Relaxed surfaces of NaAlSe2 (I4/mcm)

Miller indices refer to the conventional cell with roughly a = 7.6 Å, c = 6.1 Å. A slab's termination, or an adsorbate's site, needn't be the most stable one. Unless it was free, the lattice is the bulk crystal's, which may come from another functional.

A (110) slab (12 Al, 12 Na and 24 Se atoms), relaxed in r2SCAN:
48
Lattice="6.337 0 0 0 10.8029 0 0 0 31.0244" pbc="T T F"
Na 1.584 0 8.004
Na 1.584 5.401 8.004
Se 0.179 2.701 8.224
Se 2.989 8.102 8.224
Al 4.862 2.701 10.009
Al 4.643 8.102 10.009
Se 3.255 0.906 10.13
Al 1.668 2.701 10.146
Se 3.255 4.495 10.13
Se 6.25 6.308 10.13
Al 1.501 8.102 10.146
Se 6.25 9.897 10.13
Se 0.028 2.701 11.894
Se 3.14 8.102 11.894
Na 1.584 0 12.83
Na 4.753 0 12.798
Na 1.584 5.401 12.83
Na 4.753 5.401 12.798
Se 3.172 2.701 13.696
Se 6.334 8.102 13.696
Se 0 0.885 15.512
Al 1.586 2.701 15.511
Al 4.751 2.701 15.513
Se 0 4.516 15.512
Se 3.168 6.287 15.512
Al 1.583 8.102 15.511
Al 4.754 8.102 15.513
Se 3.168 9.918 15.512
Se 3.165 2.701 17.328
Se 0.003 8.102 17.328
Na 1.584 0 18.227
Na 4.753 0 18.194
Na 1.584 5.401 18.227
Na 4.753 5.401 18.194
Se 6.309 2.701 19.13
Se 3.197 8.102 19.13
Se 3.082 0.906 20.895
Al 4.669 2.701 20.879
Se 3.082 4.495 20.895
Se 0.087 6.308 20.895
Al 4.836 8.102 20.879
Se 0.087 9.897 20.895
Al 1.475 2.701 21.015
Al 1.694 8.102 21.015
Se 6.158 2.701 22.8
Se 3.348 8.102 22.8
Na 4.753 0 23.021
Na 4.753 5.401 23.021

A (110) slab (6 Al, 6 Na and 12 Se atoms), relaxed in r2SCAN with the first 11 atoms held:
24
Lattice="6.2622 0 0 3.0559 5.466 0 0 0 30.1404" pbc="T T F"
Se 6.989 4.099 11.927
Na 5.461 1.366 12.811
Na 3.857 4.099 12.811
Se 2.33 1.366 13.695
Al 3.131 0 15.512
Al 1.528 2.733 15.512
Se 5.422 3.18 15.512
Se 8.556 5.019 15.512
Se 2.33 1.366 17.329
Na 5.461 1.366 18.213
Na 3.857 4.099 18.213
Na 5.461 1.366 7.736
Na 3.857 4.099 7.736
Se 6.989 4.099 8.211
Se 0.777 0.456 10.072
Se 3.882 2.277 10.072
Al 7.776 2.757 10.12
Al 6.201 5.442 10.12
Se 6.989 4.099 18.977
Se 0.78 0.458 20.753
Se 3.879 2.275 20.753
Al 7.783 2.746 20.853
Al 6.194 5.453 20.853
Se 6.989 4.099 22.63

A (100) slab (6 Al, 6 Na and 12 Se atoms), relaxed in r2SCAN:
24
Lattice="6.337 0 0 0 7.6388 0 0 0 25.028" pbc="T T F"
Se 0 2.411 7.335
Se 3.168 5.228 7.335
Al 1.584 3.819 8.476
Al 4.753 3.819 8.476
Na 1.584 0 8.904
Na 4.753 0 8.904
Se 3.168 2.507 9.776
Se 0 5.132 9.776
Se 0 1.328 11.273
Se 3.168 6.31 11.273
Al 1.584 0 12.514
Al 4.753 0 12.514
Na 1.584 3.819 12.514
Na 4.753 3.819 12.514
Se 3.168 1.328 13.755
Se 0 6.31 13.755
Se 0 2.507 15.252
Se 3.168 5.132 15.252
Na 1.584 0 16.124
Na 4.753 0 16.124
Al 1.584 3.819 16.552
Al 4.753 3.819 16.552
Se 3.168 2.411 17.693
Se 0 5.228 17.693
